Relaxed structures from a DFT study of these cases:
- a 2-atom Pt cluster on Pt(111)
- a single Pt adatom on Pt(111)
- a 3-atom Pt cluster on Pt(111)
- a 4-atom Pt cluster on Pt(111)
- a 5-atom Pt cluster on Pt(111)
- a 6-atom Pt cluster on Pt(111)

They can include metastable forms and reference structures, such as a clean host or a free molecule. Learned potentials proposed many of the starting structures, and made any amorphous part.

A slab (Pt65), relaxed in r2SCAN+rVV10 with the first 32 atoms held:
65
Lattice="11.1036 0 0 5.5518 9.616 0 0 0 25.3" pbc="T T F"
Pt 1.388 0.801 2
Pt 4.164 0.801 2
Pt 6.94 0.801 2
Pt 9.716 0.801 2
Pt 2.776 3.205 2
Pt 5.552 3.205 2
Pt 8.328 3.205 2
Pt 11.104 3.205 2
Pt 4.164 5.609 2
Pt 6.94 5.609 2
Pt 9.716 5.609 2
Pt 12.492 5.609 2
Pt 5.552 8.013 2
Pt 8.328 8.013 2
Pt 11.104 8.013 2
Pt 13.879 8.013 2
Pt 2.776 1.603 4.266
Pt 5.552 1.603 4.266
Pt 8.328 1.603 4.266
Pt 11.104 1.603 4.266
Pt 4.164 4.007 4.266
Pt 6.94 4.007 4.266
Pt 9.716 4.007 4.266
Pt 12.492 4.007 4.266
Pt 5.552 6.411 4.266
Pt 8.328 6.411 4.266
Pt 11.104 6.411 4.266
Pt 13.879 6.411 4.266
Pt 6.94 8.815 4.266
Pt 9.716 8.815 4.266
Pt 12.492 8.815 4.266
Pt 15.267 8.815 4.266
Pt 1.388 2.405 6.503
Pt 4.166 2.406 6.508
Pt 6.94 2.385 6.531
Pt 9.714 2.406 6.507
Pt 2.778 4.811 6.508
Pt 5.557 4.812 6.497
Pt 8.323 4.812 6.497
Pt 11.102 4.81 6.507
Pt 6.94 7.207 6.497
Pt 9.734 7.223 6.53
Pt 12.491 7.219 6.529
Pt 15.25 7.223 6.53
Pt 5.552 9.614 6.507
Pt 8.328 9.615 6.507
Pt 11.109 9.613 6.528
Pt 13.874 9.614 6.528
Pt 1.384 0.813 8.794
Pt 4.154 0.803 8.783
Pt 9.718 0.804 8.781
Pt 6.936 0.939 8.801
Pt 2.76 3.198 8.794
Pt 5.526 3.245 8.795
Pt 8.345 3.245 8.795
Pt 11.11 3.199 8.794
Pt 4.184 5.57 8.795
Pt 6.935 5.608 8.808
Pt 9.687 5.57 8.794
Pt 12.487 5.603 8.783
Pt 10.979 7.943 8.804
Pt 13.995 7.944 8.801
Pt 5.593 8.011 8.795
Pt 8.278 8.01 8.795
Pt 12.488 8.814 10.648

A slab (Pt65), relaxed in RPBE with the first 32 atoms held:
65
Lattice="11.2939 0 0 5.6469 9.7808 0 0 0 25.7336" pbc="T T F"
Pt 1.412 0.815 2.034
Pt 4.235 0.815 2.034
Pt 7.059 0.815 2.034
Pt 9.883 0.815 2.034
Pt 2.824 3.26 2.034
Pt 5.647 3.26 2.034
Pt 8.471 3.26 2.034
Pt 11.294 3.26 2.034
Pt 4.235 5.705 2.034
Pt 7.059 5.705 2.034
Pt 9.883 5.705 2.034
Pt 12.706 5.705 2.034
Pt 5.647 8.15 2.034
Pt 8.471 8.15 2.034
Pt 11.294 8.15 2.034
Pt 14.117 8.15 2.034
Pt 2.824 1.631 4.339
Pt 5.647 1.631 4.339
Pt 8.471 1.631 4.339
Pt 11.294 1.631 4.339
Pt 4.235 4.076 4.339
Pt 7.059 4.076 4.339
Pt 9.883 4.076 4.339
Pt 12.706 4.076 4.339
Pt 5.647 6.521 4.339
Pt 8.471 6.521 4.339
Pt 11.294 6.521 4.339
Pt 14.117 6.521 4.339
Pt 7.059 8.966 4.339
Pt 9.883 8.966 4.339
Pt 12.706 8.966 4.339
Pt 15.529 8.966 4.339
Pt 1.412 2.446 6.615
Pt 4.238 2.447 6.619
Pt 7.059 2.426 6.642
Pt 9.88 2.447 6.619
Pt 2.825 4.893 6.619
Pt 5.652 4.894 6.608
Pt 8.466 4.894 6.608
Pt 11.292 4.893 6.619
Pt 7.059 7.331 6.608
Pt 9.901 7.347 6.642
Pt 12.705 7.343 6.641
Pt 15.511 7.347 6.642
Pt 5.647 9.779 6.619
Pt 8.471 9.78 6.619
Pt 11.299 9.778 6.64
Pt 14.112 9.779 6.64
Pt 1.408 0.827 8.945
Pt 4.226 0.817 8.933
Pt 9.884 0.818 8.932
Pt 2.807 3.253 8.944
Pt 5.621 3.3 8.945
Pt 8.488 3.301 8.946
Pt 11.3 3.253 8.945
Pt 4.256 5.665 8.945
Pt 9.853 5.666 8.945
Pt 12.701 5.699 8.933
Pt 5.689 8.148 8.946
Pt 8.42 8.147 8.945
Pt 7.055 0.955 8.952
Pt 7.054 5.704 8.959
Pt 11.167 8.079 8.955
Pt 14.235 8.08 8.952
Pt 12.702 8.965 10.83

A slab (Pt65), relaxed in PBEsol with the first 32 atoms held:
65
Lattice="11.0829 0 0 5.5415 9.5981 0 0 0 25.2529" pbc="T T F"
Pt 1.386 0.799 1.996
Pt 4.156 0.799 1.996
Pt 6.927 0.799 1.996
Pt 9.698 0.799 1.996
Pt 2.771 3.199 1.996
Pt 5.542 3.199 1.996
Pt 8.312 3.199 1.996
Pt 11.083 3.199 1.996
Pt 4.156 5.599 1.996
Pt 6.927 5.599 1.996
Pt 9.698 5.599 1.996
Pt 12.469 5.599 1.996
Pt 5.542 7.998 1.996
Pt 8.312 7.998 1.996
Pt 11.083 7.998 1.996
Pt 13.853 7.998 1.996
Pt 2.771 1.6 4.258
Pt 5.542 1.6 4.258
Pt 8.312 1.6 4.258
Pt 11.083 1.6 4.258
Pt 4.156 4 4.258
Pt 6.927 4 4.258
Pt 9.698 4 4.258
Pt 12.469 4 4.258
Pt 5.542 6.399 4.258
Pt 8.312 6.399 4.258
Pt 11.083 6.399 4.258
Pt 13.853 6.399 4.258
Pt 6.927 8.799 4.258
Pt 9.698 8.799 4.258
Pt 12.469 8.799 4.258
Pt 15.239 8.799 4.258
Pt 1.385 2.4 6.49
Pt 4.157 2.4 6.493
Pt 6.926 2.384 6.511
Pt 9.695 2.4 6.493
Pt 2.771 4.8 6.494
Pt 5.544 4.801 6.484
Pt 8.308 4.801 6.484
Pt 11.081 4.801 6.494
Pt 6.926 7.194 6.484
Pt 9.71 7.207 6.511
Pt 12.467 7.205 6.514
Pt 15.224 7.207 6.511
Pt 5.54 9.597 6.493
Pt 8.312 9.597 6.493
Pt 11.088 9.595 6.514
Pt 13.847 9.595 6.514
Pt 1.384 0.811 8.767
Pt 4.148 0.804 8.76
Pt 9.703 0.804 8.76
Pt 6.926 0.927 8.78
Pt 2.761 3.194 8.767
Pt 5.522 3.235 8.767
Pt 8.329 3.235 8.766
Pt 11.091 3.194 8.767
Pt 4.176 5.565 8.767
Pt 6.926 5.599 8.776
Pt 9.675 5.566 8.767
Pt 12.467 5.591 8.76
Pt 10.972 7.935 8.78
Pt 13.963 7.935 8.78
Pt 5.58 7.997 8.766
Pt 8.271 7.997 8.767
Pt 12.468 8.798 10.637

A slab (Pt66), relaxed in r2SCAN+rVV10 with the first 32 atoms held:
66
Lattice="11.1036 0 0 5.5518 9.616 0 0 0 25.3" pbc="T T F"
Pt 1.388 0.801 2
Pt 4.164 0.801 2
Pt 6.94 0.801 2
Pt 9.716 0.801 2
Pt 2.776 3.205 2
Pt 5.552 3.205 2
Pt 8.328 3.205 2
Pt 11.104 3.205 2
Pt 4.164 5.609 2
Pt 6.94 5.609 2
Pt 9.716 5.609 2
Pt 12.492 5.609 2
Pt 5.552 8.013 2
Pt 8.328 8.013 2
Pt 11.104 8.013 2
Pt 13.879 8.013 2
Pt 2.776 1.603 4.266
Pt 5.552 1.603 4.266
Pt 8.328 1.603 4.266
Pt 11.104 1.603 4.266
Pt 4.164 4.007 4.266
Pt 6.94 4.007 4.266
Pt 9.716 4.007 4.266
Pt 12.492 4.007 4.266
Pt 5.552 6.411 4.266
Pt 8.328 6.411 4.266
Pt 11.104 6.411 4.266
Pt 13.879 6.411 4.266
Pt 6.94 8.815 4.266
Pt 9.716 8.815 4.266
Pt 12.492 8.815 4.266
Pt 15.267 8.815 4.266
Pt 2.779 0.005 6.532
Pt 5.551 0.007 6.533
Pt 8.315 0.013 6.529
Pt 4.166 2.406 6.534
Pt 6.93 2.412 6.53
Pt 9.711 2.409 6.507
Pt 12.486 2.413 6.508
Pt 5.553 4.802 6.515
Pt 8.328 4.814 6.513
Pt 11.102 4.819 6.507
Pt 13.885 4.823 6.494
Pt 4.173 7.212 6.493
Pt 6.948 7.221 6.515
Pt 9.709 7.226 6.528
Pt 12.48 7.226 6.527
Pt 16.649 9.612 6.495
Pt 4.033 0.878 8.727
Pt 7.067 0.749 8.791
Pt 1.321 0.817 8.785
Pt 9.758 0.82 8.805
Pt 8.338 3.214 8.802
Pt 11.085 3.228 8.804
Pt 2.741 3.267 8.785
Pt 5.57 3.337 8.843
Pt 4.16 5.639 8.814
Pt 6.936 5.619 8.803
Pt 9.723 5.615 8.802
Pt 12.51 5.578 8.803
Pt 8.226 7.946 8.839
Pt 11.225 7.944 8.788
Pt 5.53 8.018 8.814
Pt 13.949 7.984 8.794
Pt 5.559 1.497 10.698
Pt 9.815 8.854 10.7

A slab (Pt66), relaxed in r2SCAN+rVV10 with the first 32 atoms held:
66
Lattice="11.1036 0 0 5.5518 9.616 0 0 0 25.3" pbc="T T F"
Pt 1.388 0.801 2
Pt 4.164 0.801 2
Pt 6.94 0.801 2
Pt 9.716 0.801 2
Pt 2.776 3.205 2
Pt 5.552 3.205 2
Pt 8.328 3.205 2
Pt 11.104 3.205 2
Pt 4.164 5.609 2
Pt 6.94 5.609 2
Pt 9.716 5.609 2
Pt 12.492 5.609 2
Pt 5.552 8.013 2
Pt 8.328 8.013 2
Pt 11.104 8.013 2
Pt 13.879 8.013 2
Pt 2.776 1.603 4.266
Pt 5.552 1.603 4.266
Pt 8.328 1.603 4.266
Pt 11.104 1.603 4.266
Pt 4.164 4.007 4.266
Pt 6.94 4.007 4.266
Pt 9.716 4.007 4.266
Pt 12.492 4.007 4.266
Pt 5.552 6.411 4.266
Pt 8.328 6.411 4.266
Pt 11.104 6.411 4.266
Pt 13.879 6.411 4.266
Pt 6.94 8.815 4.266
Pt 9.716 8.815 4.266
Pt 12.492 8.815 4.266
Pt 15.267 8.815 4.266
Pt 2.756 0.011 6.527
Pt 8.346 0.011 6.528
Pt 11.103 0.005 6.526
Pt 4.164 2.402 6.508
Pt 6.938 2.402 6.508
Pt 9.719 2.402 6.526
Pt 12.487 2.402 6.527
Pt 5.551 4.808 6.506
Pt 8.328 4.81 6.508
Pt 11.103 4.786 6.527
Pt 13.878 4.81 6.508
Pt 6.941 7.212 6.508
Pt 9.719 7.215 6.498
Pt 12.487 7.215 6.498
Pt 15.264 7.212 6.508
Pt 11.103 9.612 6.498
Pt 1.467 0.754 8.829
Pt 4.191 0.799 8.792
Pt 6.909 0.799 8.793
Pt 9.634 0.755 8.828
Pt 2.792 3.215 8.784
Pt 5.55 3.214 8.795
Pt 8.308 3.216 8.783
Pt 11.101 3.299 8.83
Pt 4.169 5.605 8.795
Pt 6.931 5.605 8.796
Pt 9.702 5.636 8.793
Pt 12.503 5.636 8.792
Pt 5.55 7.993 8.783
Pt 8.343 7.989 8.793
Pt 11.102 8.014 8.797
Pt 13.862 7.989 8.793
Pt 11.103 1.603 10.713
Pt 11.084 1.59 13.013

A slab (Pt66, net moment 1.4 μB), relaxed in r2SCAN+rVV10 with the first 32 atoms held:
66
Lattice="11.1036 0 0 5.5518 9.616 0 0 0 25.3" pbc="T T F"
Pt 1.388 0.801 2
Pt 4.164 0.801 2
Pt 6.94 0.801 2
Pt 9.716 0.801 2
Pt 2.776 3.205 2
Pt 5.552 3.205 2
Pt 8.328 3.205 2
Pt 11.104 3.205 2
Pt 4.164 5.609 2
Pt 6.94 5.609 2
Pt 9.716 5.609 2
Pt 12.492 5.609 2
Pt 5.552 8.013 2
Pt 8.328 8.013 2
Pt 11.104 8.013 2
Pt 13.879 8.013 2
Pt 2.776 1.603 4.266
Pt 5.552 1.603 4.266
Pt 8.328 1.603 4.266
Pt 11.104 1.603 4.266
Pt 4.164 4.007 4.266
Pt 6.94 4.007 4.266
Pt 9.716 4.007 4.266
Pt 12.492 4.007 4.266
Pt 5.552 6.411 4.266
Pt 8.328 6.411 4.266
Pt 11.104 6.411 4.266
Pt 13.879 6.411 4.266
Pt 6.94 8.815 4.266
Pt 9.716 8.815 4.266
Pt 12.492 8.815 4.266
Pt 15.267 8.815 4.266
Pt 0.001 0.001 6.501
Pt 8.329 0.001 6.501
Pt 4.165 2.405 6.52
Pt 6.941 2.413 6.518
Pt 9.717 2.399 6.502
Pt 12.493 2.412 6.519
Pt 5.56 4.806 6.518
Pt 8.334 4.812 6.511
Pt 11.101 4.812 6.511
Pt 13.875 4.806 6.519
Pt 4.165 7.214 6.501
Pt 6.936 7.217 6.502
Pt 9.717 7.209 6.511
Pt 12.498 7.216 6.503
Pt 8.335 9.614 6.519
Pt 11.099 9.615 6.519
Pt 4.165 0.732 8.807
Pt 1.371 0.792 8.781
Pt 6.963 0.793 8.781
Pt 9.719 0.801 8.792
Pt 2.716 3.243 8.807
Pt 5.619 3.245 8.805
Pt 8.358 3.21 8.796
Pt 11.08 3.21 8.797
Pt 4.167 5.635 8.781
Pt 6.958 5.635 8.796
Pt 9.72 5.613 8.805
Pt 12.481 5.634 8.796
Pt 5.552 8.018 8.792
Pt 8.319 7.992 8.797
Pt 11.119 7.993 8.796
Pt 13.886 8.018 8.792
Pt 4.171 2.409 10.722
Pt 4.203 2.43 13.017

A slab (Pt66), relaxed in RPBE with the first 32 atoms held:
66
Lattice="11.2939 0 0 5.6469 9.7808 0 0 0 25.7336" pbc="T T F"
Pt 1.412 0.815 2.034
Pt 4.235 0.815 2.034
Pt 7.059 0.815 2.034
Pt 9.883 0.815 2.034
Pt 2.824 3.26 2.034
Pt 5.647 3.26 2.034
Pt 8.471 3.26 2.034
Pt 11.294 3.26 2.034
Pt 4.235 5.705 2.034
Pt 7.059 5.705 2.034
Pt 9.883 5.705 2.034
Pt 12.706 5.705 2.034
Pt 5.647 8.15 2.034
Pt 8.471 8.15 2.034
Pt 11.294 8.15 2.034
Pt 14.117 8.15 2.034
Pt 2.824 1.631 4.339
Pt 5.647 1.631 4.339
Pt 8.471 1.631 4.339
Pt 11.294 1.631 4.339
Pt 4.235 4.076 4.339
Pt 7.059 4.076 4.339
Pt 9.883 4.076 4.339
Pt 12.706 4.076 4.339
Pt 5.647 6.521 4.339
Pt 8.471 6.521 4.339
Pt 11.294 6.521 4.339
Pt 14.117 6.521 4.339
Pt 7.059 8.966 4.339
Pt 9.883 8.966 4.339
Pt 12.706 8.966 4.339
Pt 15.529 8.966 4.339
Pt 2.826 0.005 6.644
Pt 5.646 0.007 6.645
Pt 8.458 0.013 6.641
Pt 4.238 2.448 6.646
Pt 7.049 2.453 6.641
Pt 9.878 2.45 6.619
Pt 12.7 2.454 6.619
Pt 5.648 4.885 6.627
Pt 8.471 4.896 6.625
Pt 11.292 4.901 6.619
Pt 14.123 4.905 6.606
Pt 4.244 7.335 6.605
Pt 7.067 7.345 6.627
Pt 12.694 7.35 6.639
Pt 9.876 7.35 6.64
Pt 16.935 9.776 6.606
Pt 1.344 0.831 8.936
Pt 7.189 0.761 8.942
Pt 4.102 0.893 8.877
Pt 2.788 3.323 8.935
Pt 11.417 8.08 8.939
Pt 14.188 8.121 8.945
Pt 9.926 0.834 8.956
Pt 8.481 3.269 8.953
Pt 11.275 3.283 8.955
Pt 5.666 3.394 8.994
Pt 4.231 5.735 8.965
Pt 7.055 5.716 8.954
Pt 9.889 5.711 8.953
Pt 12.725 5.673 8.954
Pt 8.366 8.082 8.99
Pt 5.624 8.156 8.965
Pt 5.654 1.523 10.881
Pt 9.984 9.006 10.883

A slab (Pt66), relaxed in PBEsol with the first 32 atoms held:
66
Lattice="11.0829 0 0 5.5415 9.5981 0 0 0 25.2529" pbc="T T F"
Pt 1.386 0.799 1.996
Pt 4.156 0.799 1.996
Pt 6.927 0.799 1.996
Pt 9.698 0.799 1.996
Pt 2.771 3.199 1.996
Pt 5.542 3.199 1.996
Pt 8.312 3.199 1.996
Pt 11.083 3.199 1.996
Pt 4.156 5.599 1.996
Pt 6.927 5.599 1.996
Pt 9.698 5.599 1.996
Pt 12.469 5.599 1.996
Pt 5.542 7.998 1.996
Pt 8.312 7.998 1.996
Pt 11.083 7.998 1.996
Pt 13.853 7.998 1.996
Pt 2.771 1.6 4.258
Pt 5.542 1.6 4.258
Pt 8.312 1.6 4.258
Pt 11.083 1.6 4.258
Pt 4.156 4 4.258
Pt 6.927 4 4.258
Pt 9.698 4 4.258
Pt 12.469 4 4.258
Pt 5.542 6.399 4.258
Pt 8.312 6.399 4.258
Pt 11.083 6.399 4.258
Pt 13.853 6.399 4.258
Pt 6.927 8.799 4.258
Pt 9.698 8.799 4.258
Pt 12.469 8.799 4.258
Pt 15.239 8.799 4.258
Pt 5.537 0.002 6.515
Pt 8.299 0.007 6.509
Pt 4.155 2.402 6.513
Pt 6.915 2.403 6.512
Pt 9.69 2.401 6.492
Pt 12.46 2.404 6.493
Pt 5.542 4.792 6.503
Pt 8.31 4.801 6.499
Pt 11.077 4.804 6.493
Pt 13.855 4.809 6.481
Pt 4.162 7.195 6.48
Pt 6.934 7.202 6.503
Pt 9.689 7.207 6.512
Pt 12.454 7.206 6.509
Pt 8.309 9.597 6.514
Pt 16.616 9.591 6.481
Pt 4.029 0.87 8.705
Pt 7.041 0.747 8.765
Pt 1.32 0.808 8.759
Pt 9.731 0.807 8.773
Pt 8.318 3.202 8.774
Pt 11.063 3.211 8.774
Pt 2.731 3.251 8.759
Pt 5.55 3.309 8.817
Pt 4.148 5.618 8.781
Pt 6.923 5.603 8.777
Pt 9.698 5.595 8.776
Pt 12.479 5.567 8.772
Pt 8.222 7.939 8.822
Pt 11.185 7.928 8.768
Pt 5.521 7.996 8.781
Pt 13.909 7.966 8.764
Pt 5.553 1.489 10.687
Pt 9.801 8.845 10.695

A slab (Pt66, net moment 0.5 μB), relaxed in RPBE with the first 32 atoms held:
66
Lattice="11.2939 0 0 5.6469 9.7808 0 0 0 25.7336" pbc="T T F"
Pt 1.412 0.815 2.034
Pt 4.235 0.815 2.034
Pt 7.059 0.815 2.034
Pt 9.883 0.815 2.034
Pt 2.824 3.26 2.034
Pt 5.647 3.26 2.034
Pt 8.471 3.26 2.034
Pt 11.294 3.26 2.034
Pt 4.235 5.705 2.034
Pt 7.059 5.705 2.034
Pt 9.883 5.705 2.034
Pt 12.706 5.705 2.034
Pt 5.647 8.15 2.034
Pt 8.471 8.15 2.034
Pt 11.294 8.15 2.034
Pt 14.117 8.15 2.034
Pt 2.824 1.631 4.339
Pt 5.647 1.631 4.339
Pt 8.471 1.631 4.339
Pt 11.294 1.631 4.339
Pt 4.235 4.076 4.339
Pt 7.059 4.076 4.339
Pt 9.883 4.076 4.339
Pt 12.706 4.076 4.339
Pt 5.647 6.521 4.339
Pt 8.471 6.521 4.339
Pt 11.294 6.521 4.339
Pt 14.117 6.521 4.339
Pt 7.059 8.966 4.339
Pt 9.883 8.966 4.339
Pt 12.706 8.966 4.339
Pt 15.529 8.966 4.339
Pt 2.796 0.017 6.642
Pt 8.498 0.017 6.641
Pt 11.294 0.007 6.633
Pt 4.235 2.443 6.613
Pt 7.059 2.443 6.613
Pt 9.888 2.443 6.633
Pt 12.7 2.443 6.632
Pt 5.648 4.891 6.612
Pt 8.474 4.892 6.613
Pt 11.294 4.859 6.642
Pt 14.115 4.893 6.613
Pt 7.062 7.338 6.612
Pt 9.886 7.338 6.604
Pt 12.702 7.338 6.604
Pt 15.527 7.338 6.612
Pt 11.294 9.777 6.604
Pt 4.26 0.813 8.931
Pt 7.035 0.813 8.931
Pt 2.846 3.274 8.921
Pt 5.648 3.267 8.933
Pt 8.45 3.274 8.921
Pt 4.241 5.703 8.933
Pt 7.055 5.704 8.933
Pt 9.874 5.728 8.931
Pt 12.716 5.729 8.931
Pt 5.648 8.127 8.921
Pt 8.486 8.133 8.931
Pt 14.103 8.132 8.931
Pt 11.294 8.151 8.935
Pt 1.474 0.782 8.991
Pt 9.82 0.78 8.992
Pt 11.296 3.331 8.992
Pt 11.294 1.63 10.94
Pt 11.317 1.639 13.285

A slab (Pt66), relaxed in PBEsol with the first 32 atoms held:
66
Lattice="11.0829 0 0 5.5415 9.5981 0 0 0 25.2529" pbc="T T F"
Pt 1.386 0.799 1.996
Pt 4.156 0.799 1.996
Pt 6.927 0.799 1.996
Pt 9.698 0.799 1.996
Pt 2.771 3.199 1.996
Pt 5.542 3.199 1.996
Pt 8.312 3.199 1.996
Pt 11.083 3.199 1.996
Pt 4.156 5.599 1.996
Pt 6.927 5.599 1.996
Pt 9.698 5.599 1.996
Pt 12.469 5.599 1.996
Pt 5.542 7.998 1.996
Pt 8.312 7.998 1.996
Pt 11.083 7.998 1.996
Pt 13.853 7.998 1.996
Pt 2.771 1.6 4.258
Pt 5.542 1.6 4.258
Pt 8.312 1.6 4.258
Pt 11.083 1.6 4.258
Pt 4.156 4 4.258
Pt 6.927 4 4.258
Pt 9.698 4 4.258
Pt 12.469 4 4.258
Pt 5.542 6.399 4.258
Pt 8.312 6.399 4.258
Pt 11.083 6.399 4.258
Pt 13.853 6.399 4.258
Pt 6.927 8.799 4.258
Pt 9.698 8.799 4.258
Pt 12.469 8.799 4.258
Pt 15.239 8.799 4.258
Pt 2.751 0.011 6.514
Pt 8.331 0.011 6.515
Pt 11.082 0.005 6.513
Pt 4.156 2.398 6.495
Pt 6.925 2.398 6.495
Pt 9.701 2.397 6.513
Pt 12.464 2.397 6.514
Pt 5.541 4.799 6.494
Pt 8.313 4.801 6.495
Pt 11.082 4.777 6.514
Pt 13.852 4.801 6.495
Pt 6.928 7.199 6.495
Pt 9.701 7.201 6.485
Pt 12.464 7.201 6.485
Pt 15.236 7.199 6.495
Pt 11.082 9.594 6.485
Pt 1.464 0.752 8.806
Pt 4.184 0.798 8.769
Pt 6.897 0.798 8.769
Pt 9.617 0.754 8.804
Pt 2.787 3.209 8.761
Pt 5.54 3.208 8.771
Pt 8.293 3.209 8.76
Pt 11.081 3.292 8.806
Pt 4.162 5.595 8.772
Pt 6.918 5.595 8.772
Pt 9.684 5.625 8.769
Pt 12.479 5.625 8.769
Pt 5.54 7.978 8.76
Pt 8.327 7.974 8.769
Pt 11.082 7.999 8.774
Pt 13.836 7.974 8.769
Pt 11.083 1.6 10.686
Pt 11.063 1.587 12.981

A slab (Pt67), relaxed in r2SCAN+rVV10 with the first 32 atoms held:
67
Lattice="11.1036 0 0 5.5518 9.616 0 0 0 25.3" pbc="T T F"
Pt 1.388 0.801 2
Pt 4.164 0.801 2
Pt 6.94 0.801 2
Pt 9.716 0.801 2
Pt 2.776 3.205 2
Pt 5.552 3.205 2
Pt 8.328 3.205 2
Pt 11.104 3.205 2
Pt 4.164 5.609 2
Pt 6.94 5.609 2
Pt 9.716 5.609 2
Pt 12.492 5.609 2
Pt 5.552 8.013 2
Pt 8.328 8.013 2
Pt 11.104 8.013 2
Pt 13.879 8.013 2
Pt 2.776 1.603 4.266
Pt 5.552 1.603 4.266
Pt 8.328 1.603 4.266
Pt 11.104 1.603 4.266
Pt 4.164 4.007 4.266
Pt 6.94 4.007 4.266
Pt 9.716 4.007 4.266
Pt 12.492 4.007 4.266
Pt 5.552 6.411 4.266
Pt 8.328 6.411 4.266
Pt 11.104 6.411 4.266
Pt 13.879 6.411 4.266
Pt 6.94 8.815 4.266
Pt 9.716 8.815 4.266
Pt 12.492 8.815 4.266
Pt 15.267 8.815 4.266
Pt 2.782 0.029 6.511
Pt 5.54 0.006 6.535
Pt 8.315 0.008 6.511
Pt 11.097 0.018 6.496
Pt 1.396 2.415 6.493
Pt 6.929 2.412 6.535
Pt 9.695 2.417 6.531
Pt 2.771 4.797 6.493
Pt 5.53 4.789 6.511
Pt 8.315 4.815 6.521
Pt 11.092 4.816 6.521
Pt 6.923 7.222 6.524
Pt 9.704 7.221 6.521
Pt 12.471 7.225 6.531
Pt 15.249 7.209 6.496
Pt 4.18 2.395 6.561
Pt 6.793 5.678 8.708
Pt 8.193 8.106 8.707
Pt 6.933 0.806 8.812
Pt 9.709 0.786 8.815
Pt 1.35 0.853 8.801
Pt 2.76 3.215 8.837
Pt 8.43 3.15 8.797
Pt 11.159 3.172 8.803
Pt 9.836 5.541 8.763
Pt 4.101 5.617 8.801
Pt 12.549 5.579 8.804
Pt 11.204 7.954 8.798
Pt 13.89 8.028 8.815
Pt 5.449 8.073 8.794
Pt 4.154 0.861 8.887
Pt 5.495 3.183 8.887
Pt 8.393 6.372 10.72
Pt 7.145 4.15 10.755
Pt 9.693 8.563 10.755

A slab (Pt67, net moment 1.8 μB), relaxed in r2SCAN+rVV10 with the first 32 atoms held:
67
Lattice="11.1036 0 0 5.5518 9.616 0 0 0 25.3" pbc="T T F"
Pt 1.388 0.801 2
Pt 4.164 0.801 2
Pt 6.94 0.801 2
Pt 9.716 0.801 2
Pt 2.776 3.205 2
Pt 5.552 3.205 2
Pt 8.328 3.205 2
Pt 11.104 3.205 2
Pt 4.164 5.609 2
Pt 6.94 5.609 2
Pt 9.716 5.609 2
Pt 12.492 5.609 2
Pt 5.552 8.013 2
Pt 8.328 8.013 2
Pt 11.104 8.013 2
Pt 13.879 8.013 2
Pt 2.776 1.603 4.266
Pt 5.552 1.603 4.266
Pt 8.328 1.603 4.266
Pt 11.104 1.603 4.266
Pt 4.164 4.007 4.266
Pt 6.94 4.007 4.266
Pt 9.716 4.007 4.266
Pt 12.492 4.007 4.266
Pt 5.552 6.411 4.266
Pt 8.328 6.411 4.266
Pt 11.104 6.411 4.266
Pt 13.879 6.411 4.266
Pt 6.94 8.815 4.266
Pt 9.716 8.815 4.266
Pt 12.492 8.815 4.266
Pt 15.267 8.815 4.266
Pt 2.791 0.002 6.526
Pt 5.543 0.005 6.529
Pt 8.316 0.008 6.527
Pt 1.381 2.393 6.498
Pt 4.162 2.399 6.52
Pt 6.948 2.402 6.523
Pt 9.705 2.415 6.527
Pt 5.558 4.816 6.52
Pt 8.322 4.818 6.529
Pt 11.102 4.811 6.51
Pt 13.877 4.812 6.508
Pt 4.173 7.227 6.497
Pt 6.949 7.201 6.527
Pt 9.717 7.214 6.519
Pt 12.491 7.217 6.51
Pt 5.564 9.611 6.495
Pt 5.443 3.272 8.694
Pt 7.029 0.726 8.796
Pt 1.387 0.794 8.809
Pt 9.774 0.774 8.79
Pt 2.723 3.214 8.788
Pt 8.442 3.175 8.796
Pt 11.147 3.209 8.802
Pt 9.737 5.616 8.81
Pt 12.484 5.62 8.806
Pt 4.135 5.659 8.788
Pt 5.563 8.026 8.809
Pt 8.334 8.015 8.817
Pt 11.114 8 8.811
Pt 13.904 7.982 8.801
Pt 4.112 0.75 8.874
Pt 6.963 5.687 8.875
Pt 6.963 3.898 10.75
Pt 5.661 1.641 10.75
Pt 6.48 2.673 12.827

A slab (Pt67), relaxed in r2SCAN+rVV10 with the first 32 atoms held:
67
Lattice="11.1036 0 0 5.5518 9.616 0 0 0 25.3" pbc="T T F"
Pt 1.388 0.801 2
Pt 4.164 0.801 2
Pt 6.94 0.801 2
Pt 9.716 0.801 2
Pt 2.776 3.205 2
Pt 5.552 3.205 2
Pt 8.328 3.205 2
Pt 11.104 3.205 2
Pt 4.164 5.609 2
Pt 6.94 5.609 2
Pt 9.716 5.609 2
Pt 12.492 5.609 2
Pt 5.552 8.013 2
Pt 8.328 8.013 2
Pt 11.104 8.013 2
Pt 13.879 8.013 2
Pt 2.776 1.603 4.266
Pt 5.552 1.603 4.266
Pt 8.328 1.603 4.266
Pt 11.104 1.603 4.266
Pt 4.164 4.007 4.266
Pt 6.94 4.007 4.266
Pt 9.716 4.007 4.266
Pt 12.492 4.007 4.266
Pt 5.552 6.411 4.266
Pt 8.328 6.411 4.266
Pt 11.104 6.411 4.266
Pt 13.879 6.411 4.266
Pt 6.94 8.815 4.266
Pt 9.716 8.815 4.266
Pt 12.492 8.815 4.266
Pt 15.267 8.815 4.266
Pt 2.754 0.008 6.491
Pt 5.574 0.003 6.536
Pt 11.076 0.008 6.529
Pt 4.164 2.393 6.504
Pt 6.944 2.391 6.516
Pt 9.722 2.396 6.516
Pt 12.489 2.409 6.502
Pt 2.791 4.819 6.533
Pt 5.551 4.819 6.523
Pt 8.331 4.803 6.525
Pt 11.114 4.815 6.51
Pt 4.163 7.2 6.54
Pt 6.942 7.22 6.518
Pt 9.713 7.23 6.496
Pt 12.495 7.214 6.515
Pt 13.894 9.612 6.535
Pt 5.467 3.118 8.721
Pt 8.347 3.35 8.741
Pt 6.851 0.718 8.824
Pt 1.354 0.82 8.807
Pt 4.094 0.771 8.792
Pt 2.728 3.211 8.793
Pt 11.107 3.228 8.796
Pt 12.502 5.613 8.82
Pt 6.967 5.738 8.797
Pt 9.751 5.668 8.793
Pt 11.085 7.98 8.809
Pt 13.869 8.001 8.821
Pt 5.531 8.055 8.812
Pt 8.326 8.069 8.805
Pt 9.706 0.801 8.887
Pt 4.16 5.619 8.908
Pt 8.138 1.816 10.723
Pt 5.819 4.571 10.738
Pt 6.985 3.203 12.367
